Relaxed surfaces of VNa3Mn6Ga2As8 (P-3m1)

Miller indices refer to the conventional cell with roughly a = 8.1 Å, c = 6.8 Å. A slab's termination, or an adsorbate's site, needn't be the most stable one. Unless it was free, the lattice is the bulk crystal's, which may come from another functional.

A (10-10) slab (32 As, 8 Ga, 24 Mn, 12 Na and 4 V atoms), relaxed in r2SCAN:
80
Lattice="8.3141 0 0 0 13.6956 0 0 0 29.2205" pbc="T T F"
Na 2.107 0.205 7.489
Na 6.219 7.052 7.49
As 0.043 1.988 8.453
As 8.282 8.836 8.454
As 4.191 1.555 8.837
As 4.134 8.401 8.838
Mn 4.181 4.009 8.999
Mn 4.143 10.855 8.999
Ga 0.094 4.257 9.127
Ga 8.23 11.104 9.13
As 6.213 5.178 9.735
As 2.112 12.026 9.735
Mn 6.289 2.428 9.77
Mn 2.112 2.478 9.85
As 2.213 5.234 9.786
Mn 2.036 9.276 9.771
Mn 6.212 9.326 9.85
As 6.111 12.081 9.786
Na 0.005 0.053 10.978
Na 0.006 6.902 10.977
V 4.179 0.074 11.143
V 4.145 6.925 11.146
Mn 2.139 4.275 12.134
Mn 6.189 4.283 12.11
Mn 2.135 11.131 12.111
Mn 6.185 11.123 12.134
As 2.134 1.712 12.223
As 6.197 1.73 12.184
As 2.127 8.578 12.185
As 6.19 8.56 12.224
As 4.168 5.144 13.314
As 4.157 11.992 13.315
Mn 4.171 2.572 13.377
As 0.001 4.85 13.381
Mn 4.153 9.42 13.378
As 0.009 11.698 13.382
Ga 0.002 2.349 13.451
Ga 0.008 9.195 13.452
Na 6.24 0.006 14.596
Na 6.241 6.843 14.625
Na 2.084 6.853 14.596
Na 2.083 13.689 14.624
As 4.166 1.998 15.838
Mn 8.31 4.276 15.842
Ga 4.165 4.5 15.769
As 4.158 8.845 15.839
Mn 0.014 11.124 15.844
Ga 4.159 11.347 15.77
As 0 1.704 15.905
As 0.011 8.552 15.907
As 2.033 5.136 16.997
As 6.284 5.118 17.036
As 2.04 11.966 17.037
As 6.291 11.984 16.997
Mn 2.028 2.572 17.086
Mn 6.292 2.564 17.11
Mn 2.032 9.413 17.111
Mn 6.296 9.42 17.087
V 8.302 6.771 18.074
V 0.022 13.621 18.077
Na 4.163 6.794 18.243
Na 4.162 13.642 18.242
As 1.954 1.615 19.434
Mn 2.055 4.37 19.371
Mn 6.193 4.42 19.45
As 6.37 8.462 19.434
Mn 6.269 11.218 19.371
Mn 2.132 11.268 19.45
As 6.269 1.67 19.485
As 2.056 8.518 19.485
Ga 4.073 2.591 20.09
Ga 4.251 9.438 20.094
Mn 8.3 2.841 20.221
Mn 0.024 9.687 20.222
As 8.291 5.295 20.382
As 0.034 12.141 20.383
As 4.125 4.86 20.767
As 4.2 11.708 20.767
Na 2.062 6.643 21.731
Na 6.264 13.491 21.731

A (10-10) slab (32 As, 8 Ga, 24 Mn, 12 Na and 4 V atoms), relaxed in r2SCAN with the first 28 atoms held:
80
Lattice="8.3141 0 0 0 13.6956 0 0 0 28.0204" pbc="T T F"
As 2.146 1.695 12.171
As 6.168 1.695 12.171
Mn 2.122 4.263 12.185
Mn 6.192 4.263 12.185
As 2.146 8.543 12.171
As 6.168 8.543 12.171
Mn 2.122 11.111 12.185
Mn 6.192 11.111 12.185
As 4.157 5.153 13.332
As 4.157 12.001 13.332
Ga 0 2.338 13.41
Mn 4.157 2.585 13.36
As 0 4.841 13.41
Ga 0 9.186 13.41
Mn 4.157 9.433 13.36
As 0 11.689 13.41
Na 2.079 0 14.61
Na 6.236 0 14.61
Na 2.079 6.848 14.61
Na 6.236 6.848 14.61
As 4.157 2.007 15.81
Ga 4.157 4.51 15.81
As 4.157 8.854 15.81
Ga 4.157 11.357 15.81
As 0 1.695 15.889
Mn 0 4.263 15.861
As 0 8.543 15.889
Mn 0 11.111 15.861
Na 2.008 0.185 7.606
Na 6.306 0.185 7.606
Na 2.008 7.032 7.606
Na 6.306 7.032 7.606
As 0 2.105 8.397
Ga 0 4.573 8.422
As 0 8.953 8.397
Ga 0 11.421 8.422
As 4.157 1.645 8.836
As 4.157 8.493 8.836
Mn 4.157 4.084 9.138
Mn 4.157 10.931 9.138
Mn 1.993 2.58 9.824
Mn 6.321 2.58 9.824
As 2.103 5.173 9.845
As 6.211 5.173 9.845
Mn 1.993 9.428 9.824
Mn 6.321 9.428 9.824
As 2.103 12.021 9.845
As 6.211 12.021 9.845
Na 0 0.009 11.019
V 4.157 6.797 11.008
Na 0 6.857 11.019
V 4.157 13.645 11.008
As 2.018 5.122 17.044
As 6.296 5.122 17.044
As 2.018 11.97 17.044
As 6.296 11.97 17.044
Mn 2.025 2.549 17.093
Mn 6.289 2.549 17.093
Mn 2.025 9.396 17.093
Mn 6.289 9.396 17.093
V 0 6.811 18.076
V 0 13.659 18.076
Na 4.157 6.759 18.273
Na 4.157 13.606 18.273
As 1.965 1.609 19.429
As 6.349 1.609 19.429
Mn 2.066 4.321 19.402
Mn 6.248 4.321 19.402
As 1.965 8.456 19.429
As 6.349 8.456 19.429
Mn 2.066 11.169 19.402
Mn 6.248 11.169 19.402
Ga 4.157 2.475 20.064
Ga 4.157 9.323 20.064
As 0 5.248 20.302
As 0 12.096 20.302
Mn 0 2.759 20.361
Mn 0 9.607 20.361
As 4.157 4.778 20.649
As 4.157 11.626 20.649

A (02-21) slab (32 As, 8 Ga, 24 Mn, 12 Na and 4 V atoms, net moment 0.6 μB), relaxed in r2SCAN with the first 32 atoms held:
80
Lattice="8.3141 0 0 -4.1571 15.473 0 0 0 27.5663" pbc="T T F"
Na 0 3.351 11.54
V 4.157 3.351 11.54
Na -2.079 11.087 11.54
Na 2.079 11.087 11.54
As 4.157 13.422 11.669
As 2.146 5.391 11.779
As 6.168 5.391 11.779
As 0 13.182 11.883
Mn 4.157 6.732 12.417
Mn -2.035 14.504 12.484
Mn 2.035 14.504 12.484
Ga 0 6.537 12.577
Ga 4.157 9.576 13.691
Mn 2.122 1.609 13.783
Mn 6.192 1.609 13.783
Mn 0 9.381 13.85
As 4.157 2.931 14.384
As -2.011 10.722 14.488
As 2.011 10.722 14.488
As 0 2.691 14.598
Na 2.079 5.026 14.727
Na 6.236 5.026 14.727
V 0 12.762 14.727
Na 4.157 12.762 14.727
As 4.157 7.36 14.855
As -2.011 14.803 14.966
As 2.011 14.803 14.966
As 0 7.121 15.07
Mn 4.157 0.671 15.604
Mn -2.035 8.443 15.671
Mn 2.035 8.443 15.671
Ga 0 0.476 15.763
Mn 4.131 6.214 7.874
As -0.122 14.989 7.935
Na 0.01 9.445 7.979
As 2.149 7.506 8.121
As 6.062 7.584 8.142
Na 2.106 1.784 8.244
As 4.05 14.762 8.23
Na 6.116 1.791 8.25
Ga -1.955 13.56 8.269
Mn 1.775 13.485 8.439
As 2.406 11.089 8.489
As -0.032 3.992 8.571
As -2.208 11.17 8.602
V 4.069 9.309 8.798
As 4.133 3.964 8.875
Mn 6.318 5.209 9.246
Mn 1.94 5.181 9.259
Mn 4.213 12.481 9.302
Ga -0.013 0.202 10.531
Mn -0.038 15.311 10.499
Mn 2.132 7.693 10.567
Mn 6.216 7.69 10.59
As 2.166 1.288 11.296
As 6.107 1.275 11.288
As 4.163 8.967 11.308
As 0.014 8.744 11.455
Mn 0.044 4.325 16.584
Mn -0.047 9.928 16.694
Ga 4.073 3.584 16.813
Mn 6.43 2.199 17.004
Mn -2.244 11.23 16.968
Mn 2.16 11.243 16.952
As -0.036 12.335 17.445
V -0.298 6.863 17.652
As 6.146 4.723 17.764
As 4.16 1.369 18.025
Mn 2 2.748 17.982
Na 3.849 6.594 18.073
As 4.118 12.214 18.149
Na -2 14.486 18.057
As -1.978 8.848 18.226
As 1.773 8.836 18.204
Na 2.006 14.428 18.163
As 0.045 1.087 18.279
Ga 4.062 9.833 18.431
As 1.314 5.042 18.658
Mn -0.524 3.397 19.14
Ga -0.071 10.602 19.616

A (20-21) slab (32 As, 8 Ga, 24 Mn, 12 Na and 4 V atoms, net moment 1.1 μB), relaxed in r2SCAN with the first 32 atoms held:
80
Lattice="8.3141 0 0 4.1571 15.473 0 0 0 27.5663" pbc="T T F"
Mn 2.122 5.937 12.25
Mn 6.192 5.937 12.25
Mn 4.157 13.638 12.317
Na 2.079 1.035 12.413
Na 6.236 1.035 12.413
Ga 8.314 3.663 12.439
V 4.157 8.772 12.413
Na 8.314 8.772 12.413
Ga 8.314 13.88 12.387
Mn 4.157 3.905 12.509
Mn 6.192 11.607 12.576
Mn 10.436 11.607 12.576
As 8.314 5.879 13.603
As 4.157 6.191 13.679
As 6.168 13.873 13.783
As 10.46 13.873 13.783
As 6.168 9.732 14.229
As 10.46 9.732 14.229
As 8.314 1.941 14.333
As 4.157 2.253 14.409
Mn 6.192 11.998 15.436
Mn 10.436 11.998 15.436
Mn 8.314 4.227 15.503
Ga 4.157 4.468 15.574
Na 2.079 7.097 15.599
Na 6.236 7.097 15.599
Ga 8.314 9.725 15.625
V 4.157 14.833 15.599
Na 8.314 14.833 15.599
Mn 4.157 9.967 15.696
Mn 2.035 2.195 15.762
Mn 6.279 2.195 15.762
As 5.574 2.431 7.802
As 8.44 5.495 7.828
As 4.067 4.461 7.859
As 10.365 13.279 7.917
As 6.231 12.994 7.964
Mn 6.383 4.603 8.836
Mn 6.012 0.088 8.928
Na 8.593 2.521 8.852
Mn 2.119 5.181 9.249
Na 10.363 10.519 9.221
Ga 4.099 13.119 9.202
Na 6.238 10.451 9.267
Mn 8.303 13.297 9.266
Mn 6.129 15.004 9.364
Mn 4.446 6.475 9.483
Ga 8.3 6.999 9.65
V 4.225 2.669 9.955
As 2.345 7.666 10.381
As 12.273 15.441 10.397
As 4.078 0.101 10.538
As 6.183 7.864 10.547
As 2.077 3.604 11.119
As 6.24 3.687 11.151
As 4.142 11.335 11.174
As 8.318 11.66 11.2
As 4.161 12.286 16.824
As 2.098 4.487 16.907
As 6.195 4.5 16.923
As 8.408 11.903 16.981
As 1.94 0.341 17.567
As 6.357 0.37 17.565
As 3.875 8.277 17.601
Mn 10.232 9.934 17.561
As 8.314 8.081 17.704
V 8.303 5.297 18.07
Ga 4.145 0.94 18.505
Mn 6.029 8.552 18.705
Na 10.459 13.181 18.722
Mn 2.099 2.828 18.76
Mn 6.197 2.849 18.776
Na 6.178 13.087 18.814
Mn 8.307 1.226 18.853
Na 4.044 5.495 18.949
Mn 7.956 10.339 18.892
Ga 3.998 10.566 18.912
As 8.313 3.493 19.905
As 4.142 2.615 20.169
As 5.955 10.439 20.331

A (0001) slab (16 As, 4 Ga, 12 Mn, 6 Na and 2 V atoms, net moment 0.7 μB), relaxed in r2SCAN with the first 14 atoms held:
40
Lattice="8.3141 0 0 -4.1571 7.2002 0 0 0 28.5156" pbc="T T F"
Ga 4.157 2.4 11.92
As 0 4.8 12.251
As 2.011 1.161 12.563
As 6.303 1.161 12.563
As 4.157 4.878 12.563
V 0 0 14.258
Na 4.157 0 14.258
Na -2.079 3.6 14.258
Na 2.079 3.6 14.258
As 0 2.322 15.953
As -2.146 6.039 15.953
As 2.146 6.039 15.953
As 4.157 2.4 16.264
Ga 0 4.8 16.596
Na 2.204 3.496 7.68
Na 6.11 3.496 7.68
V 4.157 7.148 8.414
As 0 2.368 9.062
As -2.063 6.001 9.052
As 2.063 6.001 9.052
As 4.157 2.359 9.426
Ga 0 4.826 9.806
Mn 2.023 1.133 9.986
Mn 6.291 1.133 9.986
Mn 4.157 4.866 9.996
Mn 0 2.346 11.67
Mn -2.129 6.023 11.664
Mn 2.129 6.023 11.664
Mn 2.053 1.181 16.892
Mn 6.261 1.181 16.892
Mn 4.157 4.831 16.883
Mn 0 2.307 18.61
Mn -2.142 6.009 18.56
Mn 2.142 6.009 18.56
Ga 4.157 2.43 18.786
As 0 4.769 19.086
As 2.082 1.185 19.436
As 6.232 1.185 19.436
As 4.157 4.81 19.43
Na 0 7.071 20.966
